Relaxed point defects in DyCuBi2 (P4/nmm)

Each is one defect in a periodic cell, named by the atoms that it adds and removes. Nearby atoms may have rearranged, and its site needn't be the most stable one. Unless it was free, the lattice is the bulk crystal's, which may come from another functional.

One Dy vacancy (Bi24Cu12Dy11), relaxed in r2SCAN:
47
Lattice="-4.4947 8.9895 0 0 -4.4947 -9.6822 -13.4842 0 0" pbc="T T T"
Cu -10.282 -3.451 -9.67
Cu -12.418 -1.257 -9.654
Cu -5.681 -3.468 -9.59
Cu -0.888 -3.36 -9.628
Cu -7.88 -0.862 -9.629
Cu -9.854 1.079 -9.611
Cu -5.838 1.148 -9.627
Cu -7.817 3.129 -9.591
Cu -12.312 3.461 -9.566
Cu -16.825 3.614 -9.647
Cu -3.184 -1.014 -9.531
Cu -14.654 0.953 -9.517
Bi -10.161 -1.211 -8.115
Bi -5.586 -1.141 -8.135
Bi -14.625 3.357 -8.093
Bi -5.537 3.399 -8.074
Bi -10.067 3.314 -8.027
Bi -14.479 -1.261 -7.93
Dy -7.892 -3.35 -7.367
Dy -3.329 -3.402 -7.369
Dy -12.333 1.095 -7.375
Dy -3.364 1.137 -7.358
Dy -7.826 1.084 -7.284
Bi -12.339 -1.119 -4.809
Bi -3.354 -1.116 -4.786
Bi -14.611 1.134 -4.781
Bi -10.099 1.123 -4.777
Bi -12.362 3.4 -4.806
Bi -7.834 3.373 -4.758
Bi -3.364 3.367 -4.791
Bi -14.619 5.627 -4.817
Bi -10.115 5.625 -4.812
Bi -5.576 5.608 -4.825
Bi -7.866 -1.14 -4.735
Bi -5.591 1.118 -4.737
Dy -5.543 3.35 -2.195
Dy -14.637 3.424 -2.232
Dy -10.127 3.399 -2.221
Dy -14.581 7.833 -2.197
Dy -10.126 7.9 -2.202
Dy -5.602 7.904 -2.229
Bi -7.847 5.645 -1.771
Bi -12.354 1.169 -1.719
Bi -7.903 1.206 -1.434
Bi -3.411 5.69 -1.417
Bi -3.33 1.114 -1.306
Bi -12.328 5.636 -1.348

One Cu vacancy (Bi24Cu11Dy12), relaxed in r2SCAN:
47
Lattice="-4.4947 8.9895 0 0 -4.4947 -9.6822 -13.4842 0 0" pbc="T T T"
Cu -5.615 -3.509 -9.66
Cu -1.115 -3.255 -9.669
Cu -12.526 -1.124 -9.672
Cu -3.215 -1.108 -9.657
Cu -14.617 0.902 -9.667
Cu -10.093 1.352 -9.671
Cu -12.184 3.39 -9.663
Cu -8.05 3.357 -9.671
Bi -10.137 -1.105 -8.331
Bi -14.575 3.355 -8.327
Bi -5.577 -1.153 -8.154
Bi -5.666 3.375 -8.186
Bi -14.599 -1.16 -7.923
Bi -10.118 3.395 -7.905
Dy -12.302 -3.409 -7.449
Dy -3.365 -3.382 -7.374
Dy -7.923 -3.331 -7.445
Dy -12.356 1.12 -7.39
Dy -7.882 1.095 -7.398
Dy -3.361 1.152 -7.423
Bi -14.617 1.118 -4.865
Bi -5.609 1.136 -4.889
Bi -3.358 3.376 -4.871
Bi -14.601 5.634 -4.869
Bi -12.338 -1.117 -4.813
Bi -7.878 -1.111 -4.844
Bi -3.383 -1.13 -4.831
Bi -10.113 1.129 -4.817
Bi -12.384 3.364 -4.828
Bi -7.854 3.368 -4.794
Bi -10.139 5.617 -4.838
Bi -5.601 5.612 -4.842
Dy -5.639 -1.073 -2.333
Dy -14.603 3.345 -2.329
Dy -5.606 3.33 -2.282
Dy -5.62 7.908 -2.279
Dy -10.125 3.377 -2.226
Dy -14.595 7.87 -2.226
Bi -3.373 5.602 -1.581
Bi -7.875 5.651 -1.614
Bi -12.334 1.132 -1.497
Bi -7.889 1.136 -1.481
Bi -3.369 1.129 -1.545
Bi -12.359 5.628 -1.545
Cu -7.806 3.426 -0.031
Cu -5.646 5.583 -0.031
Cu -16.896 7.857 -0.031

One Bi vacancy (Bi23Cu12Dy12), relaxed in r2SCAN:
47
Lattice="-4.4947 8.9895 0 0 -4.4947 -9.6822 -13.4842 0 0" pbc="T T T"
Cu -10.025 -3.138 -9.649
Cu -12.069 -1.112 -9.597
Cu -8.18 -1.131 -9.608
Cu -10.135 0.767 -9.564
Bi -5.616 -1.163 -8.309
Bi -14.589 -1.155 -8.225
Bi -14.612 3.412 -8.176
Bi -10.083 3.237 -8.12
Bi -5.605 3.253 -8.145
Bi -10.121 -1.244 -7.691
Dy -12.468 -3.446 -7.468
Dy -7.729 -3.415 -7.441
Dy -3.406 -3.358 -7.397
Dy -12.418 1.14 -7.402
Dy -7.826 1.063 -7.352
Dy -3.341 1.041 -7.3
Bi -7.889 3.371 -4.886
Bi -3.143 3.43 -4.919
Bi -5.601 5.554 -4.885
Bi -12.227 -1.263 -4.841
Bi -8.014 -1.186 -4.818
Bi -3.355 -1.166 -4.838
Bi -14.493 1.022 -4.85
Bi -5.613 1.111 -4.834
Bi -10.266 1.239 -4.847
Bi -12.598 3.582 -4.848
Bi -10.162 5.646 -4.85
Dy -10.15 3.427 -2.392
Dy -5.65 3.406 -2.357
Dy -10.079 -0.977 -2.254
Dy -10.093 7.821 -2.316
Dy -5.633 7.868 -2.32
Dy -14.526 3.261 -2.246
Bi -16.734 5.62 -2.027
Bi -3.406 1.203 -1.659
Bi -7.851 1.206 -1.625
Bi -12.403 5.64 -1.464
Bi -12.353 1.079 -1.416
Bi -7.845 5.646 -1.406
Cu -3.333 3.639 -0.145
Cu -5.244 5.592 -0.142
Cu -16.851 7.516 -0.063
Cu -5.603 0.922 -0.044
Cu -1.265 0.996 0
Cu -14.875 5.634 -0.042
Cu -12.301 7.993 -0.024
Cu -7.852 8.066 -0.01

One interstitial N atom (Bi24Cu12Dy12N), relaxed in r2SCAN with the lattice free:
49
Lattice="8.8205 0 0 -13.2308 -0.1638 9.9221 0 -13.7178 0.2348" pbc="T T T"
Cu 3.119 -12.802 0.301
Cu 7.913 -12.802 0.301
Cu 5.516 -1.899 0.28
Bi -1.13 -5.805 1.595
Bi 3.341 -5.805 1.595
Bi -1.128 -10.393 1.673
Bi 3.34 -10.393 1.673
Bi -1.057 -1.305 1.65
Bi 3.268 -1.305 1.65
Dy 1.106 -8.077 2.418
Dy 1.106 -3.551 2.436
Dy 5.516 -12.697 2.545
Dy 1.106 -12.587 2.547
Dy 5.516 -8.084 2.509
Dy -3.305 -3.617 2.549
Bi 1.106 -10.286 4.937
Bi -3.305 -1.165 4.946
Bi 1.106 -1.182 4.931
Bi -5.509 -8.049 5.036
Bi -1.101 -8.049 5.036
Bi -3.305 -5.769 5.048
Bi 1.106 -5.773 4.964
Bi -5.498 -3.482 4.975
Bi -1.111 -3.482 4.975
Bi -5.541 -12.601 5.149
Bi -1.069 -12.601 5.149
Bi -3.305 -10.348 5.074
Dy -5.445 -1.203 7.496
Dy -1.164 -1.203 7.496
Dy -9.98 -5.701 7.58
Dy -5.45 -5.701 7.58
Dy -9.642 -10.323 7.709
Dy -5.788 -10.323 7.709
Bi -7.715 -3.437 7.971
Bi -3.305 -12.489 8.428
N -7.715 -10.974 8.384
Bi -3.305 -7.986 8.408
Bi -7.715 -7.71 8.43
Bi -3.305 -3.385 8.491
Bi -7.715 -13.09 9.061
Cu -7.715 -5.366 9.886
Cu -9.733 -3.708 9.929
Cu -5.697 -3.708 9.929
Cu -12.125 -0.93 9.88
Cu -12.125 -10.165 10.003
Cu -7.715 -9.846 10.039
Cu -9.911 -8.326 10.018
Cu -5.519 -8.326 10.018
Cu -12.125 -5.693 9.951
